Relaxed structures from a DFT study of Ru substituting for Al at the Σ5 (310)[001] symmetric tilt grain boundary in CsCl-type RuAl

They can include metastable forms and reference structures, such as a clean host or a free molecule. Learned potentials proposed many of the starting structures, and made any amorphous part.

A periodic cell (Al77Ru79), relaxed in r2SCAN with the first 24 atoms held:
156
Lattice="8.9491 0 0 0 9.4332 0 0 0 25.0331" pbc="T T T"
Ru 1.492 8.683 0.612
Ru 4.475 8.683 0.612
Ru 7.458 8.683 0.612
Al 0 4.099 0.861
Al 2.983 4.099 0.861
Al 5.966 4.099 0.861
Ru 1.492 5.923 1.692
Ru 4.475 5.923 1.692
Ru 7.458 5.923 1.692
Al 0 0.98 1.961
Al 2.983 0.98 1.961
Al 5.966 0.98 1.961
Al 0 8.631 23.527
Al 2.983 8.631 23.527
Al 5.966 8.631 23.527
Ru 1.492 3.82 23.87
Ru 4.475 3.82 23.87
Ru 7.458 3.82 23.87
Al 0 1.786 24.472
Al 2.983 1.786 24.472
Al 5.966 1.786 24.472
Ru 0 6.539 24.729
Ru 2.983 6.539 24.729
Ru 5.966 6.539 24.729
Ru 1.491 2.954 2.535
Ru 4.475 2.954 2.531
Ru 7.458 2.954 2.534
Al 0 7.747 2.634
Al 2.982 7.747 2.631
Al 5.967 7.747 2.631
Al 0 4.801 3.617
Al 2.982 4.803 3.613
Al 5.968 4.803 3.613
Ru 1.493 0.096 3.682
Ru 4.474 0.094 3.682
Ru 7.456 0.096 3.682
Al 0 2.019 4.531
Al 2.984 2.021 4.526
Al 5.966 2.021 4.526
Ru 1.492 6.703 4.486
Ru 4.474 6.706 4.482
Ru 7.457 6.702 4.486
Ru 1.494 3.856 5.472
Ru 4.475 3.859 5.467
Ru 7.456 3.856 5.473
Al 0 8.535 5.53
Al 2.981 8.531 5.542
Al 5.969 8.531 5.542
Ru 1.498 1.024 6.423
Ru 4.475 1.022 6.413
Ru 7.453 1.024 6.424
Al 0.001 5.766 6.371
Al 2.983 5.773 6.365
Al 5.967 5.773 6.365
Al 0.001 2.874 7.356
Al 3.004 2.866 7.36
Al 5.947 2.866 7.36
Ru 1.489 7.599 7.412
Ru 4.475 7.602 7.394
Ru 7.461 7.599 7.412
Al 0.001 0.097 8.241
Ru 1.497 4.771 8.236
Ru 4.476 4.773 8.225
Ru 7.455 4.771 8.237
Al 3.014 0.1 8.278
Al 5.937 0.1 8.278
Ru 1.468 1.932 9.323
Ru 7.484 1.931 9.322
Al 0.001 6.537 9.269
Al 3.028 6.551 9.263
Al 5.923 6.551 9.263
Ru 4.476 1.956 9.393
Al 0.002 3.921 10.022
Al 2.977 3.9 9.999
Al 5.975 3.9 10
Ru 1.506 8.43 10.105
Ru 7.446 8.428 10.105
Ru 4.476 8.486 10.194
Ru 0 0.703 11.07
Al 2.921 0.795 11.057
Al 6.033 0.794 11.057
Ru 1.505 5.611 11.321
Ru 4.476 5.562 11.315
Ru 7.447 5.611 11.323
Al 0.002 7.609 11.923
Al 3.011 7.606 11.939
Al 5.939 7.605 11.938
Ru 0.004 2.861 12.242
Ru 3.051 2.923 12.224
Ru 5.899 2.922 12.224
Ru 4.478 0.743 13.153
Ru 1.45 0.878 13.216
Ru 7.505 0.88 13.216
Al 0.004 5.358 13.374
Al 3.006 5.355 13.386
Al 5.945 5.355 13.385
Ru 1.505 3.558 14.222
Ru 7.449 3.558 14.22
Ru 4.476 3.531 14.263
Al 0.003 8.494 14.475
Al 2.984 8.485 14.473
Al 5.97 8.485 14.472
Ru 1.497 6.518 15.048
Ru 7.458 6.518 15.045
Ru 4.477 6.5 15.096
Al 0.002 1.744 15.224
Al 2.992 1.717 15.199
Al 5.962 1.717 15.199
Al 0.002 4.658 16.135
Al 2.98 4.662 16.154
Al 5.974 4.662 16.154
Ru 4.477 9.346 16.215
Ru 1.495 9.358 16.213
Ru 7.459 9.358 16.212
Ru 4.476 2.748 17.033
Ru 1.499 2.757 17.032
Ru 7.455 2.757 17.032
Al 0.002 7.426 17.052
Al 2.977 7.426 17.061
Al 5.976 7.426 17.061
Ru 1.489 5.585 18.016
Ru 4.477 5.586 18.021
Ru 7.464 5.585 18.015
Al 0.002 0.905 18.072
Al 2.983 0.901 18.073
Al 5.97 0.901 18.073
Al 0.001 3.66 18.904
Al 2.985 3.663 18.908
Al 5.967 3.663 18.907
Ru 1.49 8.408 18.954
Ru 4.476 8.409 18.952
Ru 7.461 8.408 18.953
Ru 1.492 1.822 19.936
Ru 4.476 1.822 19.936
Ru 7.458 1.822 19.935
Al 0.001 6.557 19.918
Al 2.983 6.557 19.915
Al 5.968 6.557 19.915
Ru 1.492 4.621 20.769
Ru 4.475 4.62 20.769
Ru 7.458 4.621 20.769
Al 0 9.329 20.824
Al 2.983 9.328 20.822
Al 5.968 9.328 20.822
Al 0.001 2.833 21.822
Al 2.983 2.833 21.823
Al 5.967 2.834 21.823
Ru 1.492 7.456 21.873
Ru 4.475 7.457 21.87
Ru 7.458 7.456 21.873
Al 0.001 5.494 22.536
Al 2.983 5.494 22.536
Al 5.966 5.494 22.536
Ru 1.492 0.956 22.702
Ru 4.475 0.956 22.702
Ru 7.458 0.956 22.702

A periodic cell (Al77Ru79, net moment 1.5 μB), relaxed in r2SCAN with the first 24 atoms held:
156
Lattice="8.9491 0 0 0 9.4332 0 0 0 25.0331" pbc="T T T"
Ru 1.492 8.683 0.612
Ru 4.475 8.683 0.612
Ru 7.458 8.683 0.612
Al 0 4.099 0.861
Al 2.983 4.099 0.861
Al 5.966 4.099 0.861
Ru 1.492 5.923 1.692
Ru 4.475 5.923 1.692
Ru 7.458 5.923 1.692
Al 0 0.98 1.961
Al 2.983 0.98 1.961
Al 5.966 0.98 1.961
Al 0 8.631 23.527
Al 2.983 8.631 23.527
Al 5.966 8.631 23.527
Ru 1.492 3.82 23.87
Ru 4.475 3.82 23.87
Ru 7.458 3.82 23.87
Al 0 1.786 24.472
Al 2.983 1.786 24.472
Al 5.966 1.786 24.472
Ru 0 6.539 24.729
Ru 2.983 6.539 24.729
Ru 5.966 6.539 24.729
Ru 1.491 2.961 2.54
Ru 4.475 2.96 2.539
Ru 7.458 2.961 2.54
Al 0 7.753 2.627
Al 2.983 7.753 2.628
Al 5.966 7.753 2.627
Al 0 4.813 3.617
Al 2.984 4.813 3.617
Al 5.966 4.813 3.617
Ru 1.492 0.106 3.683
Ru 4.475 0.106 3.683
Ru 7.458 0.105 3.683
Al 0.001 2.038 4.532
Al 2.984 2.038 4.531
Al 5.967 2.038 4.531
Ru 1.491 6.723 4.48
Ru 4.475 6.723 4.48
Ru 7.457 6.723 4.48
Ru 1.493 3.881 5.48
Ru 4.475 3.881 5.481
Ru 7.458 3.88 5.48
Al 0.001 8.56 5.542
Al 2.984 8.56 5.542
Al 5.966 8.56 5.542
Ru 1.495 1.052 6.419
Ru 4.476 1.052 6.42
Ru 7.457 1.051 6.419
Al 0.001 5.806 6.359
Al 2.985 5.806 6.359
Al 5.967 5.805 6.36
Al 0.002 2.9 7.377
Al 2.988 2.901 7.381
Al 5.965 2.901 7.381
Ru 1.493 7.635 7.4
Ru 4.476 7.637 7.4
Ru 7.458 7.635 7.4
Ru 1.493 4.838 8.223
Ru 4.477 4.84 8.226
Ru 7.46 4.838 8.223
Al 0.002 0.132 8.285
Al 2.988 0.132 8.289
Al 5.965 0.132 8.289
Ru 1.496 2 9.332
Ru 7.459 2 9.332
Al 0.002 6.621 9.295
Al 2.986 6.622 9.288
Al 5.967 6.622 9.288
Ru 4.477 2.004 9.351
Al 0.003 3.95 9.99
Al 2.988 3.963 9.996
Al 5.966 3.962 9.997
Ru 1.492 8.506 10.159
Ru 4.477 8.509 10.168
Ru 7.462 8.506 10.159
Al 0.003 0.844 11.008
Al 2.979 0.829 11.014
Al 5.975 0.829 11.014
Ru 1.492 5.603 11.325
Ru 4.476 5.64 11.337
Ru 7.461 5.601 11.327
Al 0.002 7.693 11.944
Al 2.98 7.667 11.921
Al 5.974 7.666 11.921
Ru 3.012 2.936 12.201
Ru 5.937 2.936 12.201
Ru 0 2.951 12.211
Ru 1.489 0.813 13.134
Ru 4.477 0.756 13.134
Ru 7.465 0.813 13.133
Al 2.979 5.389 13.39
Al 5.972 5.389 13.39
Al 0.003 5.452 13.408
Ru 4.475 3.533 14.211
Ru 1.493 3.559 14.203
Ru 7.458 3.56 14.202
Ru 0.003 8.281 14.332
Al 2.952 8.437 14.459
Al 6 8.437 14.459
Al 0.001 1.699 15.112
Al 2.983 1.691 15.137
Al 5.97 1.691 15.137
Ru 4.476 6.475 15.104
Ru 1.508 6.434 15.192
Ru 7.445 6.434 15.19
Al 0.001 4.568 16.176
Al 3.011 4.574 16.175
Al 5.941 4.574 16.175
Ru 1.454 9.315 16.177
Ru 4.476 9.323 16.183
Ru 7.499 9.314 16.176
Ru 1.497 2.671 17.008
Ru 4.477 2.684 17.014
Ru 7.455 2.67 17.008
Al 0.001 7.393 17.118
Al 3.002 7.411 17.093
Al 5.95 7.41 17.093
Ru 1.496 5.537 18.025
Ru 4.476 5.546 18.029
Ru 7.456 5.536 18.024
Al 0.001 0.863 18.081
Al 2.995 0.856 18.074
Al 5.956 0.856 18.074
Al 0.001 3.618 18.892
Al 2.985 3.619 18.896
Al 5.966 3.619 18.896
Ru 1.494 8.385 18.951
Ru 4.475 8.38 18.968
Ru 7.456 8.385 18.95
Ru 1.493 1.798 19.931
Ru 4.475 1.798 19.934
Ru 7.456 1.798 19.93
Al 0.001 6.532 19.923
Al 2.981 6.532 19.919
Al 5.969 6.532 19.919
Ru 1.492 4.597 20.767
Ru 4.475 4.6 20.767
Ru 7.458 4.597 20.767
Al 0 9.313 20.822
Al 2.983 9.314 20.826
Al 5.967 9.314 20.826
Al 0 2.818 21.817
Al 2.982 2.82 21.82
Al 5.968 2.82 21.82
Ru 1.491 7.446 21.872
Ru 4.475 7.444 21.876
Ru 7.458 7.445 21.871
Al 0 5.483 22.534
Al 2.982 5.484 22.535
Al 5.967 5.483 22.535
Ru 1.491 0.95 22.703
Ru 4.475 0.951 22.704
Ru 7.458 0.95 22.703

A periodic cell (Al77Ru79, net moment 1.6 μB), relaxed in r2SCAN with the first 24 atoms held:
156
Lattice="8.9491 0 0 0 9.4332 0 0 0 25.0331" pbc="T T T"
Ru 1.492 8.683 0.612
Ru 4.475 8.683 0.612
Ru 7.458 8.683 0.612
Al 0 4.099 0.861
Al 2.983 4.099 0.861
Al 5.966 4.099 0.861
Ru 1.492 5.923 1.692
Ru 4.475 5.923 1.692
Ru 7.458 5.923 1.692
Al 0 0.98 1.961
Al 2.983 0.98 1.961
Al 5.966 0.98 1.961
Al 0 8.631 23.527
Al 2.983 8.631 23.527
Al 5.966 8.631 23.527
Ru 1.492 3.82 23.87
Ru 4.475 3.82 23.87
Ru 7.458 3.82 23.87
Al 0 1.786 24.472
Al 2.983 1.786 24.472
Al 5.966 1.786 24.472
Ru 0 6.539 24.729
Ru 2.983 6.539 24.729
Ru 5.966 6.539 24.729
Ru 1.491 2.959 2.545
Ru 4.475 2.958 2.537
Ru 7.459 2.959 2.545
Al 0 7.748 2.631
Al 2.981 7.75 2.628
Al 5.969 7.751 2.628
Al 0 4.808 3.621
Al 2.981 4.809 3.614
Al 5.969 4.809 3.614
Ru 1.491 0.098 3.682
Ru 4.474 0.099 3.681
Ru 7.458 0.098 3.682
Al 0.001 2.026 4.533
Al 2.981 2.026 4.532
Al 5.97 2.026 4.532
Ru 1.492 6.714 4.484
Ru 4.475 6.716 4.476
Ru 7.457 6.714 4.484
Ru 1.496 3.873 5.49
Ru 4.475 3.868 5.467
Ru 7.455 3.873 5.49
Al 0 8.545 5.548
Al 2.981 8.545 5.541
Al 5.969 8.545 5.541
Ru 1.498 1.032 6.425
Ru 4.476 1.037 6.416
Ru 7.454 1.032 6.425
Al 0.001 5.782 6.357
Al 2.996 5.782 6.353
Al 5.955 5.781 6.353
Al 0.001 2.886 7.341
Al 3.006 2.901 7.362
Al 5.946 2.901 7.362
Ru 1.496 7.586 7.405
Ru 4.476 7.605 7.391
Ru 7.455 7.586 7.405
Al 0.001 0.074 8.267
Al 3.011 0.072 8.271
Al 5.942 0.072 8.271
Ru 1.468 4.812 8.272
Ru 4.476 4.826 8.25
Ru 7.485 4.812 8.272
Ru 1.508 1.967 9.259
Ru 7.445 1.967 9.259
Al 0.001 6.631 9.323
Al 2.994 6.63 9.295
Al 5.958 6.63 9.295
Ru 4.477 1.993 9.35
Al 2.983 3.953 10.031
Al 5.97 3.954 10.03
Ru 0.002 3.842 10.117
Ru 1.499 8.518 10.177
Ru 4.476 8.508 10.182
Ru 7.454 8.518 10.178
Al 2.982 0.842 11.002
Al 5.972 0.842 11.002
Al 0.002 0.863 10.967
Ru 4.476 5.637 11.341
Ru 1.5 5.689 11.335
Ru 7.452 5.69 11.334
Al 0.002 7.725 11.966
Al 3.002 7.708 11.968
Al 5.95 7.709 11.969
Ru 3.027 2.925 12.232
Ru 5.92 2.926 12.231
Ru 0.002 2.895 12.301
Ru 1.482 0.746 13.116
Ru 4.477 0.714 13.129
Ru 7.471 0.745 13.116
Al 0.001 5.372 13.379
Al 2.984 5.362 13.378
Al 5.968 5.362 13.378
Ru 1.503 3.531 14.245
Ru 4.475 3.519 14.248
Ru 7.448 3.531 14.243
Al 2.982 8.447 14.496
Al 5.97 8.447 14.496
Al 0.002 8.454 14.491
Ru 1.492 6.475 15.083
Ru 4.476 6.474 15.081
Ru 7.46 6.475 15.082
Al 0.001 1.687 15.162
Al 2.985 1.678 15.152
Al 5.967 1.678 15.152
Al 0.001 4.628 16.157
Al 2.987 4.634 16.165
Al 5.965 4.634 16.164
Ru 1.493 9.336 16.213
Ru 4.476 9.335 16.214
Ru 7.46 9.336 16.213
Ru 1.496 2.72 17.014
Ru 4.476 2.718 17.013
Ru 7.456 2.719 17.014
Al 0.001 7.407 17.069
Al 2.984 7.406 17.07
Al 5.968 7.406 17.07
Ru 1.492 5.564 18.02
Ru 4.476 5.565 18.024
Ru 7.459 5.564 18.02
Al 0.001 0.886 18.075
Al 2.984 0.884 18.075
Al 5.968 0.884 18.075
Al 0.001 3.64 18.894
Al 2.984 3.64 18.896
Al 5.966 3.64 18.896
Ru 1.492 8.396 18.956
Ru 4.475 8.395 18.955
Ru 7.458 8.396 18.956
Ru 1.492 1.812 19.934
Ru 4.475 1.812 19.934
Ru 7.458 1.812 19.934
Al 0.001 6.547 19.917
Al 2.982 6.547 19.917
Al 5.968 6.547 19.917
Ru 1.491 4.61 20.764
Ru 4.475 4.61 20.765
Ru 7.458 4.61 20.764
Al 0 9.32 20.823
Al 2.983 9.32 20.823
Al 5.966 9.32 20.823
Al 0 2.828 21.822
Al 2.983 2.828 21.821
Al 5.966 2.828 21.821
Ru 1.491 7.45 21.873
Ru 4.475 7.45 21.873
Ru 7.458 7.45 21.873
Al 0 5.488 22.534
Al 2.983 5.488 22.534
Al 5.966 5.488 22.534
Ru 1.492 0.954 22.702
Ru 4.475 0.953 22.702
Ru 7.458 0.954 22.702

A periodic cell (Al77Ru79, net moment 2.5 μB), relaxed in r2SCAN with the first 24 atoms held:
156
Lattice="8.9491 0 0 0 9.4332 0 0 0 25.0331" pbc="T T T"
Ru 1.492 8.683 0.612
Ru 4.475 8.683 0.612
Ru 7.458 8.683 0.612
Al 0 4.099 0.861
Al 2.983 4.099 0.861
Al 5.966 4.099 0.861
Ru 1.492 5.923 1.692
Ru 4.475 5.923 1.692
Ru 7.458 5.923 1.692
Al 0 0.98 1.961
Al 2.983 0.98 1.961
Al 5.966 0.98 1.961
Al 0 8.631 23.527
Al 2.983 8.631 23.527
Al 5.966 8.631 23.527
Ru 1.492 3.82 23.87
Ru 4.475 3.82 23.87
Ru 7.458 3.82 23.87
Al 0 1.786 24.472
Al 2.983 1.786 24.472
Al 5.966 1.786 24.472
Ru 0 6.539 24.729
Ru 2.983 6.539 24.729
Ru 5.966 6.539 24.729
Ru 1.491 2.961 2.54
Ru 4.475 2.961 2.54
Ru 7.458 2.961 2.541
Al 0 7.753 2.629
Al 2.984 7.753 2.63
Al 5.966 7.753 2.63
Al 0 4.814 3.619
Al 2.984 4.814 3.619
Al 5.966 4.814 3.619
Ru 1.492 0.107 3.684
Ru 4.475 0.107 3.684
Ru 7.458 0.107 3.684
Al 0.001 2.04 4.533
Al 2.984 2.04 4.533
Al 5.967 2.04 4.533
Ru 1.491 6.724 4.482
Ru 4.475 6.724 4.483
Ru 7.458 6.724 4.482
Ru 1.492 3.883 5.483
Ru 4.475 3.883 5.484
Ru 7.458 3.883 5.484
Al 0 8.562 5.544
Al 2.984 8.562 5.544
Al 5.966 8.562 5.544
Ru 1.493 1.055 6.422
Ru 4.476 1.056 6.422
Ru 7.459 1.054 6.422
Al 0.001 5.806 6.364
Al 2.985 5.806 6.365
Al 5.967 5.806 6.365
Al 0.002 2.906 7.382
Al 2.985 2.908 7.382
Al 5.968 2.908 7.382
Ru 1.492 7.638 7.404
Ru 4.476 7.639 7.403
Ru 7.459 7.638 7.405
Ru 1.492 4.843 8.235
Ru 4.477 4.843 8.234
Ru 7.461 4.844 8.236
Al 0.002 0.133 8.291
Al 2.985 0.134 8.29
Al 5.968 0.133 8.291
Ru 1.494 2.007 9.336
Ru 4.478 2.009 9.34
Ru 7.46 2.006 9.336
Al 0.002 6.627 9.297
Al 2.983 6.628 9.293
Al 5.969 6.628 9.294
Al 0.003 3.959 10.007
Al 2.984 3.966 10.006
Al 5.97 3.966 10.006
Ru 1.493 8.507 10.167
Ru 4.477 8.503 10.17
Ru 7.461 8.506 10.17
Al 0.003 0.839 11.001
Al 2.987 0.836 10.992
Al 5.968 0.835 10.992
Ru 1.491 5.627 11.346
Ru 4.475 5.641 11.334
Ru 7.463 5.627 11.35
Al 2.971 7.698 11.946
Al 5.98 7.695 11.946
Al 0.007 7.694 11.95
Ru 2.995 2.925 12.205
Ru 5.951 2.924 12.204
Ru 8.948 2.927 12.211
Ru 1.511 0.605 13.098
Ru 7.442 0.638 13.105
Ru 4.479 0.739 13.115
Al 0.004 5.359 13.384
Al 3.003 5.381 13.376
Al 5.946 5.378 13.375
Ru 1.519 3.529 14.207
Ru 4.473 3.517 14.211
Ru 7.43 3.527 14.208
Al -0.001 8.405 14.482
Al 3.005 8.403 14.485
Al 5.949 8.407 14.483
Ru 0.005 1.68 15.147
Al 2.989 1.661 15.129
Al 5.96 1.665 15.133
Ru 1.499 6.445 15.105
Ru 4.477 6.445 15.11
Ru 7.453 6.446 15.099
Al 0 4.605 16.147
Al 2.993 4.596 16.158
Al 5.96 4.595 16.157
Ru 1.495 9.305 16.204
Ru 4.476 9.305 16.207
Ru 7.457 9.306 16.203
Ru 1.491 2.691 16.994
Ru 4.475 2.695 17.015
Ru 7.463 2.689 16.994
Al 0 7.374 17.079
Al 2.996 7.368 17.088
Al 5.957 7.369 17.086
Ru 1.495 5.525 18.019
Ru 4.476 5.538 18.027
Ru 7.456 5.525 18.018
Al 0.001 0.861 18.076
Al 2.991 0.864 18.068
Al 5.96 0.865 18.068
Al 0.001 3.623 18.896
Al 3.003 3.627 18.915
Al 5.948 3.625 18.915
Ru 1.492 8.38 18.946
Ru 7.458 8.379 18.946
Ru 4.475 8.379 18.962
Ru 1.496 1.801 19.919
Ru 4.475 1.79 19.936
Ru 7.455 1.801 19.92
Al 0.001 6.531 19.909
Al 2.982 6.532 19.916
Al 5.968 6.532 19.916
Ru 1.491 4.598 20.768
Ru 4.475 4.603 20.779
Ru 7.459 4.599 20.768
Al 0 9.314 20.822
Al 2.98 9.308 20.823
Al 5.97 9.309 20.823
Al 0 2.817 21.814
Al 2.984 2.82 21.819
Al 5.966 2.82 21.819
Ru 1.49 7.445 21.869
Ru 4.475 7.443 21.877
Ru 7.459 7.446 21.87
Al 0 5.484 22.534
Al 2.979 5.486 22.536
Al 5.971 5.486 22.537
Ru 4.475 0.949 22.704
Ru 1.492 0.951 22.699
Ru 7.458 0.951 22.7

A periodic cell (Al77Ru79, net moment 2 μB), relaxed in r2SCAN with the first 24 atoms held:
156
Lattice="8.9491 0 0 0 9.4332 0 0 0 25.0331" pbc="T T T"
Ru 1.492 8.683 0.612
Ru 4.475 8.683 0.612
Ru 7.458 8.683 0.612
Al 0 4.099 0.861
Al 2.983 4.099 0.861
Al 5.966 4.099 0.861
Ru 1.492 5.923 1.692
Ru 4.475 5.923 1.692
Ru 7.458 5.923 1.692
Al 0 0.98 1.961
Al 2.983 0.98 1.961
Al 5.966 0.98 1.961
Al 0 8.631 23.527
Al 2.983 8.631 23.527
Al 5.966 8.631 23.527
Ru 1.492 3.82 23.87
Ru 4.475 3.82 23.87
Ru 7.458 3.82 23.87
Al 0 1.786 24.472
Al 2.983 1.786 24.472
Al 5.966 1.786 24.472
Ru 0 6.539 24.729
Ru 2.983 6.539 24.729
Ru 5.966 6.539 24.729
Ru 1.491 2.954 2.534
Ru 4.475 2.955 2.531
Ru 7.458 2.954 2.534
Al 0 7.746 2.635
Al 2.983 7.746 2.632
Al 5.967 7.746 2.632
Al 0 4.804 3.613
Al 2.98 4.808 3.608
Al 5.969 4.808 3.608
Ru 1.493 0.096 3.681
Ru 4.475 0.094 3.681
Ru 7.456 0.096 3.681
Al 0 2.018 4.53
Al 2.984 2.02 4.525
Al 5.966 2.02 4.525
Ru 1.491 6.704 4.488
Ru 4.474 6.706 4.484
Ru 7.457 6.704 4.488
Ru 1.493 3.86 5.464
Ru 4.475 3.865 5.453
Ru 7.457 3.859 5.465
Al 0 8.533 5.534
Al 2.98 8.533 5.542
Al 5.969 8.533 5.541
Ru 1.496 1.025 6.423
Ru 4.475 1.022 6.411
Ru 7.454 1.024 6.423
Al 0.001 5.764 6.375
Al 2.979 5.767 6.368
Al 5.971 5.767 6.368
Al 0.001 2.886 7.339
Al 3.017 2.889 7.336
Al 5.934 2.89 7.336
Ru 1.492 7.593 7.411
Ru 4.475 7.596 7.393
Ru 7.457 7.593 7.411
Al 0.001 0.072 8.239
Ru 1.491 4.771 8.249
Ru 4.475 4.793 8.233
Ru 7.46 4.77 8.25
Al 3.015 0.083 8.275
Al 5.935 0.083 8.275
Ru 1.502 1.938 9.263
Ru 7.449 1.938 9.262
Al 0.001 6.548 9.285
Al 3.01 6.567 9.275
Al 5.94 6.567 9.275
Ru 4.476 1.964 9.372
Al 2.986 3.913 10.007
Al 5.965 3.913 10.007
Al 0.001 3.88 10.052
Ru 1.488 8.454 10.139
Ru 7.463 8.452 10.138
Ru 4.476 8.485 10.189
Al 2.943 0.803 11.043
Al 6.01 0.802 11.042
Ru -0.001 0.859 10.982
Ru 1.497 5.613 11.329
Ru 4.476 5.587 11.324
Ru 7.457 5.613 11.331
Al 3.002 7.622 11.941
Al 5.949 7.621 11.94
Al 0.002 7.658 11.95
Ru 3.018 2.922 12.228
Ru 5.936 2.921 12.227
Ru 0.004 2.901 12.325
Ru 4.479 0.75 13.152
Ru 1.455 0.836 13.184
Ru 7.502 0.839 13.185
Al 0.005 5.379 13.392
Al 2.999 5.359 13.385
Al 5.955 5.359 13.384
Ru 4.477 3.528 14.244
Ru 1.511 3.561 14.254
Ru 7.444 3.562 14.253
Al 0.004 8.478 14.489
Al 2.984 8.477 14.477
Al 5.972 8.477 14.476
Ru 1.5 6.505 15.073
Ru 4.478 6.5 15.089
Ru 7.455 6.505 15.07
Al 0.003 1.724 15.209
Al 2.99 1.705 15.182
Al 5.965 1.706 15.182
Al 0.003 4.656 16.158
Al 2.992 4.658 16.164
Al 5.963 4.658 16.164
Ru 4.478 9.345 16.214
Ru 1.497 9.352 16.216
Ru 7.459 9.352 16.215
Ru 1.499 2.747 17.029
Ru 4.477 2.739 17.025
Ru 7.456 2.747 17.029
Al 0.002 7.423 17.063
Al 2.983 7.423 17.067
Al 5.971 7.423 17.067
Ru 1.493 5.581 18.025
Ru 4.477 5.582 18.027
Ru 7.461 5.581 18.025
Al 0.003 0.9 18.075
Al 2.986 0.897 18.075
Al 5.968 0.897 18.075
Al 0.002 3.655 18.904
Al 2.987 3.656 18.905
Al 5.965 3.656 18.905
Ru 1.492 8.405 18.957
Ru 4.476 8.407 18.956
Ru 7.46 8.405 18.957
Ru 1.493 1.82 19.937
Ru 4.476 1.819 19.937
Ru 7.459 1.82 19.936
Al 0.001 6.556 19.921
Al 2.984 6.556 19.921
Al 5.968 6.557 19.921
Ru 1.492 4.617 20.769
Ru 4.475 4.618 20.77
Ru 7.458 4.617 20.769
Al 0.001 9.327 20.825
Al 2.984 9.327 20.824
Al 5.967 9.327 20.824
Al 0.001 2.832 21.823
Al 2.984 2.832 21.823
Al 5.967 2.832 21.823
Ru 1.492 7.454 21.875
Ru 4.475 7.455 21.874
Ru 7.458 7.454 21.876
Al 0.001 5.492 22.537
Al 2.984 5.492 22.537
Al 5.967 5.492 22.537
Ru 1.492 0.955 22.703
Ru 4.475 0.956 22.703
Ru 7.458 0.955 22.703
